Relaxed structures: Pm-3n Nb3Te(100) on I-42d AgAlS2(101)

5 cells of Nb3Te(100) on 4 of AgAlS2(101), with [02-1] along [010]; the film is strained by +0.1% and −2.8% in the plane and +0.9% along its normal. The learned potential PET-MAD placed the film on the substrate, for up to three pairs of terminations. DFT then relaxed up to 6 Å on each side of the interface, with the rest of the substrate held and the rest of the film rigid, and the same atoms of each slab alone.

The strained slab of Pm-3n Nb3Te(100) alone (75 Nb and 25 Te atoms), relaxed in r2SCAN+rVV10:
100
Lattice="-11.415 0 0 0 -11.7561 0 0 0 25.6" pbc="T T F"
Te -2.311 -11.602 6.826
Te -6.877 -9.251 6.826
Te -0.028 -6.899 6.826
Te -4.594 -4.548 6.826
Te -9.16 -2.197 6.826
Nb -5.178 -11.658 7.231
Nb -10.859 -11.544 7.23
Nb -9.745 -9.307 7.231
Nb -4.01 -9.193 7.23
Nb -2.896 -6.956 7.231
Nb -8.576 -6.842 7.23
Nb -7.461 -4.605 7.231
Nb -1.727 -4.491 7.23
Nb -0.612 -2.253 7.231
Nb -6.293 -2.139 7.23
Nb -8.019 -11.601 8.216
Nb -1.17 -9.25 8.216
Nb -5.736 -6.899 8.216
Nb -10.302 -4.548 8.216
Nb -3.453 -2.197 8.216
Nb -3.439 -11.016 9.643
Nb -5.75 -9.836 9.643
Nb -8.005 -8.665 9.643
Nb -10.316 -7.484 9.643
Nb -1.156 -6.314 9.643
Nb -3.467 -5.133 9.643
Nb -5.722 -3.963 9.643
Nb -8.033 -2.782 9.643
Nb -10.288 -1.611 9.643
Nb -1.184 -0.431 9.643
Te -10.302 -10.426 9.728
Te -3.453 -8.075 9.728
Te -8.019 -5.723 9.728
Te -1.17 -3.372 9.728
Te -5.736 -1.021 9.728
Nb -8.019 -11.601 10.945
Nb -1.17 -9.25 10.945
Nb -5.736 -6.899 10.945
Nb -10.302 -4.548 10.945
Nb -3.453 -2.197 10.945
Nb -10.862 -11.599 12.308
Nb -5.176 -11.604 12.308
Te -2.311 -11.602 12.308
Nb -9.742 -9.253 12.308
Te -6.877 -9.25 12.308
Nb -4.013 -9.248 12.308
Nb -8.579 -6.897 12.308
Nb -2.893 -6.902 12.308
Te -0.028 -6.899 12.308
Nb -7.459 -4.55 12.308
Te -4.594 -4.548 12.308
Nb -1.73 -4.546 12.308
Te -9.16 -2.197 12.308
Nb -6.296 -2.194 12.308
Nb -0.61 -2.199 12.308
Nb -8.019 -11.601 13.63
Nb -1.17 -9.25 13.63
Nb -5.736 -6.899 13.63
Nb -10.302 -4.548 13.63
Nb -3.453 -2.197 13.63
Te -10.303 -10.428 14.904
Te -3.454 -8.077 14.904
Te -8.02 -5.726 14.904
Te -1.171 -3.375 14.904
Te -5.737 -1.023 14.904
Nb -3.442 -11.013 14.992
Nb -5.75 -9.84 14.991
Nb -8.008 -8.662 14.992
Nb -10.316 -7.488 14.991
Nb -1.159 -6.311 14.992
Nb -3.467 -5.137 14.991
Nb -5.725 -3.96 14.992
Nb -8.033 -2.786 14.991
Nb -10.291 -1.608 14.992
Nb -1.184 -0.435 14.991
Nb -8.018 -11.603 16.29
Nb -1.169 -9.252 16.29
Nb -5.735 -6.901 16.29
Nb -10.301 -4.549 16.29
Nb -3.452 -2.198 16.29
Nb -10.843 -11.567 17.51
Nb -5.197 -11.642 17.506
Nb -9.762 -9.29 17.506
Nb -3.994 -9.216 17.51
Nb -8.56 -6.865 17.51
Nb -2.913 -6.939 17.506
Nb -7.479 -4.588 17.506
Nb -1.711 -4.513 17.51
Nb -6.277 -2.162 17.51
Nb -0.63 -2.237 17.506
Te -2.313 -11.604 17.786
Te -6.879 -9.253 17.786
Te -0.03 -6.902 17.786
Te -4.596 -4.55 17.786
Te -9.162 -2.199 17.786
Nb -8.03 -11.6 18.761
Nb -1.181 -9.249 18.761
Nb -5.747 -6.898 18.761
Nb -10.313 -4.546 18.761
Nb -3.464 -2.195 18.761
